Relaxed structures from a DFT study of the reaction O-H* + SiH(NMe2)3 → O-SiH(NMe2)2* + HNMe2 (first ligand exchange) on hydroxylated bixbyite In2O3(111), with 3.4 bridging OH per nm²

They can include metastable forms and reference structures, such as a clean host or a free molecule. Learned potentials proposed many of the starting structures, and made any amorphous part.

A slab (C6H31In48N3O78Si), relaxed in r2SCAN+rVV10 with the first 49 atoms held:
167
Lattice="14.3236 0 0 -7.1618 12.4046 0 0 0 30" pbc="T T F"
H 4.276 0.312 6.001
H 11.913 3.546 6
H 5.291 8.563 6
H 0.086 6.326 6.257
H -1.729 9.163 6.256
H 1.632 9.319 6.257
O 4.125 0.157 6.938
O 12.12 3.493 6.937
O 5.232 8.755 6.94
O -0.043 6.332 7.211
O 1.694 9.202 7.21
O -1.659 9.272 7.21
O 3.449 5.996 7.622
O -3.697 6.417 7.621
O 0.241 12.394 7.621
O 8.838 3.029 7.812
O 5.363 3.233 7.812
O 7.277 6.14 7.812
O 10.528 0.131 7.859
O 2.008 3.218 7.858
O 8.942 9.053 7.859
In -1.904 5.331 8.169
In 3.492 8.091 8.17
In -1.595 11.385 8.169
In 3.666 1.933 8.328
In 7.031 1.986 8.265
In 10.812 2.209 8.328
In 9.084 5.096 8.264
In 5.364 5.319 8.264
In 7 8.26 8.328
In -0.003 8.269 8.389
In 1.7 5.216 8.525
In -3.497 8.32 8.525
In 1.79 11.269 8.525
In 0.347 2.245 8.673
In -5.394 10.978 8.673
In 5.04 11.583 8.672
O 1.87 0.644 8.817
O 12.826 1.298 8.816
O 6.782 10.46 8.818
O -0.257 4.351 9.133
O 3.517 10.007 9.134
O -3.268 10.448 9.133
O 5.279 0.783 9.196
O 11.002 4.181 9.196
O 5.197 7.437 9.195
O -1.653 7.294 9.305
O 1.667 7.327 9.305
O -0.021 10.185 9.306
O 7.317 2.249 10.326
O 5.454 4.944 10.325
O 8.719 5.212 10.328
O 10.552 1.844 10.525
O 3.479 2.341 10.523
O 7.448 8.216 10.525
O 1.94 4.883 10.69
O -3.911 8.28 10.689
O 1.961 11.643 10.693
O 0.292 2.021 10.849
O -5.561 11.14 10.849
O 5.258 11.644 10.85
In 2.058 0.872 11.167
In 5.416 1.283 11.204
In 12.536 1.344 11.167
In 10.503 4.049 11.206
In 5.564 7.069 11.203
In 6.885 10.184 11.165
In 0.003 4.139 11.313
In -3.583 10.332 11.312
In 3.569 10.332 11.324
In 7.163 4.133 11.367
In 8.761 1.2 11.46
In 3.82 4.216 11.452
In 1.788 6.928 11.458
In 8.9 6.986 11.462
In -2.063 7.395 11.45
In 0.27 10.489 11.46
O -0.296 6.254 11.77
O 1.895 9.02 11.794
O -1.609 9.53 11.765
O -1.93 3.388 11.945
O 5.194 9.036 11.943
O -3.264 12.382 11.949
O 6.877 0.058 12.129
O 10.841 5.932 12.132
O 3.768 6.416 12.124
O 5.599 3.042 12.37
O 8.889 3.336 12.379
O 6.991 6.032 12.379
O 12.651 0.938 13.308
O 1.653 0.977 13.313
O 7.185 10.475 13.312
O 9.144 0.857 13.458
O 0.269 3.952 13.498
O 3.329 4.061 13.453
O 9.017 7.484 13.465
O -3.879 10.195 13.494
O 3.61 10.649 13.512
O 1.494 6.956 13.81
O -1.873 7.628 13.808
O 0.361 10.225 13.766
In -0.362 6.039 13.942
In -1.761 9.694 13.941
In 2.091 9.077 13.993
In -1.691 3.053 14.105
In 5.365 9.403 14.099
In -3.671 12.341 14.11
In 7.161 12.401 14.205
In 7.338 0.013 14.32
In 3.507 6.039 14.311
In 10.645 6.342 14.324
In 5.238 3.158 14.442
In 10.838 0.176 14.471
In 1.898 2.929 14.461
In 8.969 2.946 14.454
In 7.28 6.282 14.451
In 8.753 9.293 14.467
O -2.013 5.055 14.771
O 3.803 8.115 14.762
O -1.784 11.612 14.784
O 7.051 2.123 14.886
O 8.956 5.047 14.902
O 5.471 5.226 14.905
O 3.68 1.834 15.047
O 10.903 2.272 15.037
O 6.912 8.297 15.058
O 0.036 1.939 15.402
O -5.497 11.404 15.404
O 5.479 11.471 15.407
O 2.23 4.753 15.735
O -4.119 8.114 15.724
O 1.92 12.036 15.697
H 1.261 9.078 16.081
H -0.107 1.948 16.354
H 0.623 6.568 16.437
H 5.563 11.358 16.36
H -5.422 11.522 16.356
H 1.84 11.582 16.548
H 2.581 4.626 16.621
H -4.356 7.903 16.632
H -1.145 6.749 16.707
H -0.668 10.776 16.876
H 4.631 8.913 16.976
C -0.159 6.696 17.194
H 3.695 10.357 17.421
H 3.798 6.729 17.513
Si 1.321 8.993 17.598
H -0.113 12.282 17.601
H -0.147 5.779 17.799
C 4.031 9.376 17.77
C -0.264 11.214 17.792
N 0.108 7.869 17.999
N 2.887 8.544 18.104
N 0.988 10.573 18.174
C 3.262 7.169 18.367
H 2.373 6.572 18.577
H 4.672 9.527 18.649
H -1.026 11.115 18.577
H -1.854 8.146 18.721
C -0.824 8.052 19.091
H 3.925 7.111 19.239
H 1.857 12.198 19.189
C 1.578 11.152 19.368
H -0.579 8.955 19.652
H 2.467 10.596 19.659
H -0.794 7.203 19.785
H 0.874 11.138 20.211

A slab (C6H31In48N3O78Si), relaxed in r2SCAN+rVV10 with the first 49 atoms held:
167
Lattice="14.3236 0 0 -7.1618 12.4046 0 0 0 30" pbc="T T F"
H 4.276 0.312 6.001
H 11.913 3.546 6
H 5.291 8.563 6
H 0.086 6.326 6.257
H -1.729 9.163 6.256
H 1.632 9.319 6.257
O 4.125 0.157 6.938
O 12.12 3.493 6.937
O 5.232 8.755 6.94
O -0.043 6.332 7.211
O 1.694 9.202 7.21
O -1.659 9.272 7.21
O 3.449 5.996 7.622
O -3.697 6.417 7.621
O 0.241 12.394 7.621
O 8.838 3.029 7.812
O 5.363 3.233 7.812
O 7.277 6.14 7.812
O 10.528 0.131 7.859
O 2.008 3.218 7.858
O 8.942 9.053 7.859
In -1.904 5.331 8.169
In 3.492 8.091 8.17
In -1.595 11.385 8.169
In 3.666 1.933 8.328
In 7.031 1.986 8.265
In 10.812 2.209 8.328
In 9.084 5.096 8.264
In 5.364 5.319 8.264
In 7 8.26 8.328
In -0.003 8.269 8.389
In 1.7 5.216 8.525
In -3.497 8.32 8.525
In 1.79 11.269 8.525
In 0.347 2.245 8.673
In -5.394 10.978 8.673
In 5.04 11.583 8.672
O 1.87 0.644 8.817
O 12.826 1.298 8.816
O 6.782 10.46 8.818
O -0.257 4.351 9.133
O 3.517 10.007 9.134
O -3.268 10.448 9.133
O 5.279 0.783 9.196
O 11.002 4.181 9.196
O 5.197 7.437 9.195
O -1.653 7.294 9.305
O 1.667 7.327 9.305
O -0.021 10.185 9.306
O 7.313 2.248 10.327
O 5.449 4.943 10.326
O 8.715 5.211 10.326
O 10.551 1.843 10.523
O 3.478 2.34 10.525
O 7.447 8.216 10.522
O 1.939 4.882 10.691
O -3.909 8.282 10.69
O 1.96 11.643 10.692
O 0.292 2.019 10.849
O -5.558 11.138 10.85
O 5.259 11.645 10.849
In 2.056 0.871 11.17
In 5.414 1.282 11.205
In 12.536 1.343 11.166
In 10.501 4.048 11.204
In 5.56 7.068 11.203
In 6.886 10.184 11.163
In 0.001 4.138 11.312
In -3.579 10.331 11.317
In 3.57 10.333 11.322
In 7.159 4.134 11.367
In 8.759 1.201 11.457
In 3.817 4.215 11.458
In 1.786 6.928 11.458
In 8.899 6.986 11.455
In -2.061 7.396 11.453
In 0.27 10.488 11.461
O -0.296 6.253 11.772
O 1.893 9.023 11.79
O -1.605 9.531 11.775
O -1.932 3.385 11.942
O 5.195 9.037 11.94
O -3.264 12.381 11.953
O 6.876 0.054 12.131
O 10.839 5.931 12.124
O 3.764 6.415 12.126
O 5.594 3.042 12.372
O 8.887 3.339 12.378
O 6.988 6.032 12.376
O 12.653 0.937 13.309
O 1.653 0.976 13.316
O 7.187 10.477 13.312
O 9.143 0.862 13.452
O 0.267 3.947 13.494
O 3.324 4.064 13.463
O 9.015 7.484 13.456
O -3.873 10.192 13.503
O 3.612 10.653 13.506
O 1.49 6.969 13.808
O -1.879 7.625 13.805
O 0.366 10.221 13.787
In -0.357 6.034 13.944
In 2.099 9.08 13.987
In -1.751 9.689 13.959
In -1.693 3.051 14.101
In 5.372 9.407 14.097
In -3.671 12.34 14.114
In 7.162 12.4 14.21
In 7.337 0.016 14.319
In 3.501 6.042 14.318
In 10.639 6.337 14.311
In 5.233 3.161 14.445
In 7.275 6.282 14.448
In 10.838 0.178 14.464
In 1.892 2.929 14.468
In 8.968 2.946 14.451
In 8.755 9.289 14.465
O 3.812 8.12 14.747
O -2.017 5.051 14.759
O -1.782 11.612 14.789
O 7.049 2.126 14.881
O 8.952 5.048 14.9
O 5.466 5.228 14.901
O 10.901 2.272 15.036
O 3.676 1.833 15.051
O 6.916 8.296 15.056
O 0.035 1.937 15.405
O -5.499 11.401 15.407
O 5.47 11.461 15.409
O 2.185 4.779 15.718
O -4.138 8.093 15.738
O 1.921 12.062 15.69
H 1.545 9.145 16.196
H -0.111 1.953 16.357
H 0.35 6.846 16.441
H -1.442 6.926 16.398
H 5.545 11.351 16.363
H -5.427 11.518 16.36
H 1.836 11.553 16.506
H 2.438 4.711 16.643
H -4.461 7.826 16.604
C -0.554 7.052 17.028
H 3.727 8.47 17.007
H -0.912 11.222 17.056
H 7.234 0.219 17.487
N -0.496 8.39 17.587
Si 1.017 9.174 17.614
H -2.553 8.815 17.742
H -0.599 6.281 17.811
C -0.294 11.653 17.845
C 3.608 8.21 18.061
H 3.963 7.178 18.179
N 0.82 10.778 18.19
C -1.665 8.72 18.379
N 2.22 8.316 18.464
H 4.266 8.85 18.67
H -0.931 11.843 18.719
H 2.138 12.322 18.766
H -1.515 9.658 18.91
H -1.866 7.938 19.124
C 1.726 11.38 19.153
H 2.551 10.704 19.373
C 1.956 7.84 19.806
H 2.261 6.792 19.912
H 0.889 7.905 20.029
H 1.208 11.608 20.094
H 2.497 8.42 20.569

A slab (C6H31In48N3O78Si), relaxed in r2SCAN+rVV10 with the first 49 atoms held:
167
Lattice="14.3236 0 0 -7.1618 12.4046 0 0 0 30" pbc="T T F"
H 4.276 0.312 6.001
H 11.913 3.546 6
H 5.291 8.563 6
H 0.086 6.326 6.257
H -1.729 9.163 6.256
H 1.632 9.319 6.257
O 4.125 0.157 6.938
O 12.12 3.493 6.937
O 5.232 8.755 6.94
O -0.043 6.332 7.211
O 1.694 9.202 7.21
O -1.659 9.272 7.21
O 3.449 5.996 7.622
O -3.697 6.417 7.621
O 0.241 12.394 7.621
O 8.838 3.029 7.812
O 5.363 3.233 7.812
O 7.277 6.14 7.812
O 10.528 0.131 7.859
O 2.008 3.218 7.858
O 8.942 9.053 7.859
In -1.904 5.331 8.169
In 3.492 8.091 8.17
In -1.595 11.385 8.169
In 3.666 1.933 8.328
In 7.031 1.986 8.265
In 10.812 2.209 8.328
In 9.084 5.096 8.264
In 5.364 5.319 8.264
In 7 8.26 8.328
In -0.003 8.269 8.389
In 1.7 5.216 8.525
In -3.497 8.32 8.525
In 1.79 11.269 8.525
In 0.347 2.245 8.673
In -5.394 10.978 8.673
In 5.04 11.583 8.672
O 1.87 0.644 8.817
O 12.826 1.298 8.816
O 6.782 10.46 8.818
O -0.257 4.351 9.133
O 3.517 10.007 9.134
O -3.268 10.448 9.133
O 5.279 0.783 9.196
O 11.002 4.181 9.196
O 5.197 7.437 9.195
O -1.653 7.294 9.305
O 1.667 7.327 9.305
O -0.021 10.185 9.306
O 7.316 2.247 10.327
O 5.454 4.944 10.326
O 8.719 5.212 10.328
O 10.551 1.844 10.525
O 3.48 2.341 10.523
O 7.449 8.215 10.525
O 1.941 4.881 10.689
O -3.91 8.279 10.69
O 1.96 11.644 10.693
O 0.292 2.02 10.848
O -5.561 11.14 10.848
O 5.26 11.645 10.848
In 2.058 0.873 11.167
In 5.418 1.282 11.205
In 12.535 1.344 11.167
In 10.502 4.049 11.206
In 5.565 7.068 11.203
In 6.885 10.184 11.164
In 0.001 4.138 11.312
In -3.583 10.333 11.311
In 3.57 10.334 11.32
In 7.163 4.133 11.367
In 8.76 1.2 11.465
In 3.82 4.216 11.455
In 1.788 6.926 11.456
In 8.902 6.987 11.464
In -2.061 7.393 11.452
In 0.269 10.49 11.46
O -0.296 6.251 11.771
O 1.893 9.021 11.785
O -1.609 9.531 11.765
O -1.931 3.388 11.944
O 5.194 9.035 11.941
O -3.264 12.383 11.949
O 6.877 0.056 12.134
O 10.839 5.933 12.132
O 3.768 6.416 12.125
O 5.599 3.043 12.371
O 8.889 3.334 12.38
O 6.991 6.031 12.381
O 12.649 0.94 13.307
O 1.654 0.978 13.313
O 7.184 10.476 13.311
O 9.139 0.855 13.465
O 0.268 3.947 13.494
O 3.329 4.063 13.458
O 9.017 7.485 13.468
O -3.881 10.198 13.492
O 3.61 10.653 13.503
O 1.497 6.958 13.8
O -1.866 7.626 13.805
O 0.362 10.216 13.776
In -0.352 6.031 13.946
In -1.766 9.693 13.94
In 2.097 9.079 13.976
In -1.695 3.052 14.105
In 5.363 9.406 14.096
In -3.67 12.342 14.111
In 7.16 12.403 14.203
In 7.339 0.009 14.33
In 3.498 6.042 14.314
In 10.649 6.343 14.324
In 5.237 3.161 14.444
In 10.834 0.174 14.476
In 1.895 2.927 14.461
In 8.967 2.947 14.456
In 7.28 6.284 14.452
In 8.752 9.295 14.467
O -2.01 5.055 14.771
O 3.799 8.125 14.762
O -1.783 11.61 14.785
O 7.05 2.124 14.887
O 8.956 5.049 14.901
O 5.465 5.231 14.908
O 3.68 1.835 15.048
O 10.9 2.272 15.039
O 6.909 8.299 15.059
O 0.033 1.939 15.401
O -5.5 11.403 15.403
O 5.476 11.477 15.401
O 2.198 4.755 15.732
O -4.108 8.123 15.711
O 1.924 12.004 15.698
H 1.181 8.935 16.081
H -0.594 7.457 16.242
H -0.109 1.946 16.353
H 5.547 11.36 16.354
H -5.428 11.521 16.356
H 1.864 11.543 16.55
H 2.566 4.615 16.609
H -4.287 7.943 16.639
H -0.481 10.583 16.779
H -0.168 5.85 16.893
H 4.298 6.967 17.109
H 4.85 9.237 17.05
C -0.464 6.875 17.16
Si 1.504 8.813 17.548
H -1.451 6.822 17.636
H 3.752 10.478 17.711
H -0.167 12.017 17.749
C -0.183 10.922 17.774
C 4.173 9.485 17.881
H 2.851 6.416 17.986
C 3.662 7.143 17.988
N 0.508 7.511 18.023
N 3.122 8.492 17.977
N 1.132 10.397 18.134
H -0.959 10.607 18.486
H 4.773 9.515 18.801
H 4.273 6.98 18.884
H 0.849 5.859 19.299
C 0.575 6.923 19.344
C 1.538 10.839 19.46
H 1.668 11.927 19.473
H 2.48 10.375 19.748
H -0.392 6.991 19.859
H 1.324 7.434 19.952
H 0.786 10.586 20.222

A slab (C6H31In48N3O78Si), relaxed in r2SCAN+rVV10 with the first 49 atoms held:
167
Lattice="14.3236 0 0 -7.1618 12.4046 0 0 0 30" pbc="T T F"
H 4.276 0.312 6.001
H 11.913 3.546 6
H 5.291 8.563 6
H 0.086 6.326 6.257
H -1.729 9.163 6.256
H 1.632 9.319 6.257
O 4.125 0.157 6.938
O 12.12 3.493 6.937
O 5.232 8.755 6.94
O -0.043 6.332 7.211
O 1.694 9.202 7.21
O -1.659 9.272 7.21
O 3.449 5.996 7.622
O -3.696 6.416 7.621
O 0.241 12.394 7.621
O 8.838 3.029 7.812
O 5.363 3.233 7.812
O 7.277 6.14 7.812
O 10.528 0.13 7.859
O 2.008 3.218 7.858
O 8.942 9.052 7.859
In -1.904 5.331 8.169
In 3.492 8.091 8.17
In -1.595 11.385 8.169
In 3.666 1.933 8.328
In 7.031 1.986 8.265
In 10.812 2.209 8.328
In 9.084 5.096 8.264
In 5.364 5.319 8.264
In 7 8.26 8.328
In -0.003 8.269 8.389
In 1.7 5.216 8.525
In -3.497 8.32 8.525
In 1.79 11.269 8.525
In 0.347 2.245 8.673
In -5.394 10.978 8.673
In 5.04 11.583 8.672
O 1.87 0.644 8.817
O 12.826 1.298 8.816
O 6.782 10.46 8.818
O -0.257 4.351 9.133
O 3.517 10.007 9.134
O -3.268 10.448 9.133
O 5.279 0.783 9.196
O 11.002 4.181 9.196
O 5.198 7.437 9.195
O -1.653 7.294 9.305
O 1.667 7.327 9.305
O -0.021 10.185 9.306
O 7.312 2.245 10.329
O 5.444 4.946 10.33
O 8.718 5.214 10.329
O 10.548 1.846 10.522
O 3.482 2.343 10.525
O 7.446 8.216 10.526
O 1.942 4.884 10.69
O -3.907 8.278 10.691
O 1.958 11.644 10.69
O 0.293 2.025 10.844
O -5.559 11.137 10.846
O 5.26 11.646 10.845
In 2.059 0.871 11.165
In 5.416 1.28 11.207
In 12.535 1.351 11.156
In 10.502 4.052 11.206
In 5.559 7.073 11.208
In 6.884 10.184 11.168
In 0.002 4.141 11.313
In -3.58 10.331 11.312
In 3.573 10.335 11.314
In 7.157 4.135 11.364
In 8.76 1.197 11.462
In 3.816 4.214 11.467
In 1.786 6.925 11.455
In 8.9 6.989 11.464
In -2.059 7.391 11.455
In 0.267 10.487 11.457
O -0.292 6.255 11.777
O 1.889 9.022 11.776
O -1.603 9.526 11.776
O -1.932 3.398 11.941
O -3.26 12.379 11.946
O 5.19 9.038 11.954
O 6.877 0.046 12.135
O 10.84 5.932 12.138
O 3.761 6.424 12.139
O 5.599 3.04 12.378
O 8.885 3.33 12.373
O 6.99 6.032 12.377
O 1.658 0.977 13.297
O 12.638 0.956 13.282
O 7.182 10.481 13.308
O 9.133 0.843 13.464
O 0.27 3.955 13.491
O 3.322 4.066 13.47
O 9.017 7.485 13.468
O -3.879 10.193 13.489
O 3.596 10.659 13.489
O 1.49 6.975 13.819
O -1.867 7.62 13.814
O 0.37 10.203 13.814
In -0.353 6.031 13.956
In 2.111 9.082 13.956
In -1.767 9.688 13.955
In -1.684 3.048 14.103
In 5.359 9.432 14.121
In -3.679 12.34 14.11
In 14.312 0.01 14.195
In 7.332 0.002 14.328
In 3.496 6.049 14.331
In 10.649 6.343 14.33
In 8.959 2.952 14.442
In 5.231 3.16 14.449
In 7.279 6.29 14.449
In 10.847 0.176 14.455
In 1.885 2.92 14.471
In 8.747 9.303 14.459
O -2.006 5.049 14.792
O 3.788 8.143 14.79
O -1.784 11.612 14.775
O 7.052 2.119 14.897
O 8.954 5.049 14.899
O 5.467 5.233 14.901
O 3.676 1.833 15.05
O 10.887 2.276 15.034
O 6.908 8.302 15.051
O 0.034 1.929 15.374
O -5.496 11.411 15.386
O 5.452 11.502 15.373
O 2.184 4.772 15.727
O -4.121 8.123 15.706
O 1.928 11.917 15.719
H -0.094 1.808 16.34
H -5.456 11.57 16.337
H 5.575 11.523 16.354
H 2.478 4.68 16.638
H -4.251 7.975 16.647
H 1.85 12.175 16.642
H 12.4 3.031 17.236
H 11.827 1.385 17.356
H 5.682 9.399 17.417
H 7.334 9.985 17.467
H 0.283 3.603 17.84
C 12.381 2.155 17.89
C 6.386 9.996 18.005
N 5.885 11.371 18.149
H -5.99 12.14 18.087
N -0.579 1.715 18.175
H 3.841 10.861 18.155
C 0.279 2.82 18.607
Si 14.208 0.142 18.712
H 1.304 2.472 18.747
H 11.829 2.433 18.799
C 4.574 11.356 18.802
H 6.521 9.502 18.977
H 4.222 12.368 19
H -0.06 3.268 19.549
H 4.605 10.812 19.756
H -5.429 11.146 20.274
N 0.203 0.169 20.392
H 13.037 1.585 20.801
C -6.045 11.644 21.025
C 13.702 0.901 21.331
H 7.75 10.871 21.598
H -5.374 12.168 21.716
H 13.08 0.231 21.94
H -0.004 1.494 22.017

A slab (H12In48O78), relaxed in r2SCAN+rVV10 with the first 49 atoms held:
138
Lattice="14.3236 0 0 -7.1618 12.4046 0 0 0 30" pbc="T T F"
H 4.276 0.312 6.001
H 11.913 3.546 6
H 5.291 8.563 6
H 0.086 6.326 6.257
H -1.729 9.163 6.256
H 1.632 9.319 6.257
O 4.125 0.157 6.938
O 12.12 3.493 6.937
O 5.232 8.755 6.94
O -0.043 6.332 7.211
O 1.694 9.202 7.21
O -1.659 9.272 7.21
O 3.449 5.996 7.622
O -3.696 6.416 7.621
O 0.241 12.394 7.621
O 8.838 3.029 7.812
O 5.363 3.233 7.812
O 7.277 6.14 7.812
O 10.528 0.13 7.859
O 2.008 3.218 7.858
O 8.942 9.052 7.859
In -1.904 5.331 8.169
In 3.492 8.091 8.17
In -1.595 11.385 8.169
In 3.666 1.933 8.328
In 7.031 1.986 8.265
In 10.812 2.209 8.328
In 9.084 5.096 8.264
In 5.364 5.319 8.264
In 7 8.26 8.328
In -0.003 8.269 8.389
In 1.7 5.216 8.525
In -3.497 8.32 8.525
In 1.79 11.269 8.525
In 0.347 2.245 8.673
In -5.394 10.978 8.673
In 5.04 11.583 8.672
O 1.87 0.644 8.817
O 12.826 1.298 8.816
O 6.782 10.46 8.818
O -0.257 4.351 9.133
O 3.517 10.007 9.134
O -3.268 10.448 9.133
O 5.279 0.783 9.196
O 11.002 4.181 9.196
O 5.198 7.437 9.195
O -1.653 7.294 9.305
O 1.667 7.327 9.305
O -0.021 10.185 9.306
O 7.318 2.232 10.335
O 5.446 4.942 10.326
O 8.724 5.188 10.336
O 3.468 2.353 10.522
O 7.454 8.206 10.52
O 10.544 1.83 10.553
O 1.938 4.891 10.685
O -3.898 8.274 10.691
O 1.958 11.653 10.708
O 0.294 2.027 10.842
O -5.55 11.139 10.833
O 5.267 11.648 10.845
In 2.046 0.868 11.169
In 5.38 1.312 11.186
In 12.549 1.344 11.162
In 10.498 4.031 11.21
In 5.567 7.079 11.211
In 6.897 10.177 11.174
In 0.001 4.148 11.305
In -3.577 10.334 11.312
In 3.586 10.334 11.322
In 7.154 4.123 11.361
In 0.27 10.481 11.44
In 8.758 1.188 11.518
In 3.809 4.232 11.461
In 1.782 6.938 11.457
In 8.908 6.977 11.459
In -2.059 7.388 11.459
O -0.289 6.257 11.772
O 1.872 9.042 11.787
O -1.588 9.538 11.785
O -1.925 3.385 11.929
O 5.201 9.042 11.964
O -3.272 12.393 11.953
O 6.84 0.05 12.077
O 10.847 5.91 12.13
O 3.759 6.432 12.122
O 5.589 3.043 12.382
O 8.876 3.267 12.384
O 6.998 6.018 12.369
O 12.671 0.943 13.309
O 1.621 0.981 13.307
O 7.252 10.463 13.274
O 0.267 3.962 13.477
O 3.302 4.088 13.46
O 9.044 7.469 13.454
O -3.873 10.181 13.467
O 3.598 10.688 13.475
O 9.021 0.758 13.619
O 1.486 7.014 13.799
O -1.857 7.623 13.787
O 0.37 10.273 13.9
In -0.333 6.048 13.96
In 2.117 9.123 13.961
In -1.783 9.678 13.965
In -1.677 3.087 14.091
In -3.738 12.338 14.11
In 7.104 0.084 14.199
In 5.388 9.432 14.159
In 7.165 12.364 14.241
In 3.487 6.079 14.325
In 10.658 6.341 14.328
In 10.904 0.226 14.39
In 5.175 3.2 14.45
In 7.275 6.283 14.444
In 8.756 9.282 14.449
In 1.871 2.935 14.465
In 8.917 2.971 14.469
O -1.987 5.08 14.787
O 3.786 8.155 14.758
O -1.859 11.61 14.787
O 6.988 2.139 14.892
O 10.869 2.349 14.915
O 8.942 5.05 14.893
O 5.448 5.251 14.884
O 3.649 1.843 15.03
O 6.937 8.267 15.024
O 0.014 1.95 15.395
O 5.758 11.211 15.398
O -5.429 11.403 15.384
O 2.154 4.802 15.679
O -4.076 8.133 15.679
H 5.085 11.409 16.089
H -0.125 1.951 16.348
H -5.41 11.505 16.342
O 3.351 11.879 16.279
H 2.275 4.805 16.633
H -4.195 8.003 16.624
H 10.307 0.178 16.901

A slab (C4H24In48N2O78Si), relaxed in r2SCAN+rVV10 with the first 49 atoms held:
157
Lattice="14.3236 0 0 -7.1618 12.4046 0 0 0 30" pbc="T T F"
H 4.276 0.312 6.001
H 11.913 3.546 6
H 5.291 8.563 6
H 0.086 6.326 6.257
H -1.729 9.163 6.256
H 1.632 9.319 6.257
O 4.125 0.157 6.938
O 12.12 3.493 6.937
O 5.232 8.755 6.94
O -0.043 6.332 7.211
O 1.694 9.202 7.21
O -1.659 9.272 7.21
O 3.449 5.996 7.622
O -3.697 6.417 7.621
O 0.241 12.394 7.621
O 8.838 3.029 7.812
O 5.363 3.233 7.812
O 7.277 6.14 7.812
O 10.528 0.131 7.859
O 2.008 3.218 7.858
O 8.942 9.053 7.859
In -1.904 5.331 8.169
In 3.492 8.091 8.17
In -1.595 11.385 8.169
In 3.666 1.933 8.328
In 7.031 1.986 8.265
In 10.812 2.209 8.328
In 9.084 5.096 8.264
In 5.364 5.319 8.264
In 7 8.26 8.328
In -0.003 8.269 8.389
In 1.7 5.216 8.525
In -3.497 8.32 8.525
In 1.79 11.269 8.525
In 0.347 2.245 8.673
In -5.394 10.978 8.673
In 5.04 11.583 8.672
O 1.87 0.644 8.817
O 12.826 1.298 8.816
O 6.782 10.46 8.818
O -0.257 4.351 9.133
O 3.517 10.007 9.134
O -3.268 10.448 9.133
O 5.279 0.783 9.196
O 11.002 4.181 9.196
O 5.197 7.437 9.195
O -1.653 7.294 9.305
O 1.667 7.327 9.305
O -0.021 10.185 9.306
O 7.317 2.255 10.323
O 5.456 4.942 10.325
O 8.722 5.21 10.33
O 10.552 1.844 10.527
O 3.478 2.345 10.523
O 7.451 8.216 10.523
O 1.939 4.888 10.691
O -3.91 8.278 10.687
O 1.964 11.64 10.696
O 0.294 2.023 10.847
O -5.562 11.142 10.848
O 5.251 11.644 10.851
In 2.056 0.874 11.169
In 5.407 1.293 11.198
In 12.54 1.344 11.159
In 10.504 4.048 11.206
In 5.566 7.07 11.203
In 6.883 10.187 11.162
In 0.005 4.143 11.311
In -3.585 10.334 11.305
In 3.562 10.316 11.336
In 7.164 4.135 11.367
In 8.759 1.198 11.456
In 3.818 4.221 11.453
In 1.792 6.94 11.468
In 8.903 6.987 11.461
In -2.058 7.392 11.45
In 0.279 10.477 11.462
O -0.287 6.257 11.777
O 1.895 9.017 11.829
O -1.613 9.53 11.751
O -1.928 3.387 11.944
O 5.201 9.038 11.936
O -3.266 12.386 11.951
O 6.871 0.065 12.1
O 10.846 5.928 12.131
O 3.768 6.409 12.117
O 5.605 3.041 12.377
O 8.89 3.324 12.379
O 6.995 6.033 12.379
O 12.66 0.941 13.298
O 1.652 0.982 13.315
O 7.188 10.48 13.311
O 9.124 0.841 13.471
O 0.272 3.948 13.493
O 3.332 4.062 13.456
O 9.029 7.481 13.463
O -3.881 10.2 13.485
O 3.606 10.644 13.522
O 0.345 10.259 13.735
O 1.493 6.968 13.847
O -1.863 7.629 13.798
In -0.349 6.033 13.948
In -1.772 9.699 13.92
In -1.685 3.055 14.103
In 2.073 9.087 14.094
In 5.378 9.4 14.095
In -3.679 12.345 14.112
In -7.159 12.401 14.212
In 7.299 0.02 14.263
In 3.52 6.038 14.308
In 10.657 6.345 14.322
In 10.857 0.177 14.422
In 5.238 3.156 14.447
In 1.897 2.934 14.467
In 8.967 2.95 14.453
In 7.287 6.284 14.452
In 8.76 9.292 14.465
O 3.852 8.095 14.716
O -2.003 5.056 14.777
O -1.793 11.615 14.788
O 7.056 2.105 14.899
O 8.964 5.045 14.896
O 5.485 5.215 14.9
O 10.899 2.258 15.022
O 3.68 1.837 15.051
O 6.933 8.298 15.053
O 0.03 1.942 15.4
O -5.489 11.407 15.402
O 5.473 11.483 15.399
O 2.214 4.758 15.733
O -4.094 8.126 15.707
O 1.952 11.908 15.739
H -0.377 8.318 16.039
H -0.479 10.085 16.284
H -0.118 1.951 16.352
H 5.501 11.369 16.355
H -5.42 11.524 16.356
N 1.478 9.268 16.462
H 2.545 4.625 16.627
H -4.28 7.946 16.633
C 0.013 9.167 16.615
H 1.769 7.189 16.698
Si 2.057 10.899 16.979
H 3.186 8.177 17.06
C 2.104 8.124 17.158
H 7.417 0.661 17.268
H 3.46 10.609 17.395
H -0.259 9.006 17.664
C 7.318 0.115 18.207
H 1.819 8.106 18.217
N 1.17 11.487 18.31
H -0.862 12.106 18.256
H 7.428 0.837 19.025
H 2.017 10.1 19.637
C 1.2 10.825 19.595
H 0.263 10.293 19.815
H 1.362 11.551 20.402
